Relaxed crystal structures

CaFe4As3 (Pnma), relaxed in r2SCAN:
{"group": "Pnma", "cell": {"a": 11.844, "b": 3.875, "c": 11.566}, "sites": [["Ca", "4c", 0.1538, 0.25, 0.0766], ["Fe", "4c", 0.1949, 0.25, 0.7927], ["Fe", "4c", 0.1781, 0.25, 0.383], ["Fe", "4c", 0.4368, 0.25, 0.9741], ["Fe", "4c", 0.4739, 0.25, 0.1884], ["As", "4c", 0.1422, 0.25, 0.5921], ["As", "4c", 0.3981, 0.25, 0.7639], ["As", "4c", 0.39, 0.25, 0.3837]]}

Ca3Fe3N5 (P1), relaxed in r2SCAN:
{"group": "P1", "cell": {"a": 3.359, "b": 5.417, "c": 8.049, "alpha": 93.57, "beta": 100.79, "gamma": 90.04}, "sites": [["Ca", "1a", 0, 0, 0], ["Ca", "1a", 0.1153, 0.5259, 0.259], ["Ca", "1a", 0.8331, 0.7756, 0.6471], ["Fe", "1a", 0.3011, 0.2418, 0.5834], ["Fe", "1a", 0.4641, 0.4064, 0.9237], ["Fe", "1a", 0.6517, 0.0902, 0.3401], ["N", "1a", 0.1905, 0.9372, 0.4062], ["N", "1a", 0.4015, 0.0934, 0.7854], ["N", "1a", 0.5619, 0.2523, 0.1398], ["N", "1a", 0.7431, 0.3821, 0.4986], ["N", "1a", 0.9697, 0.5725, 0.9299]]}
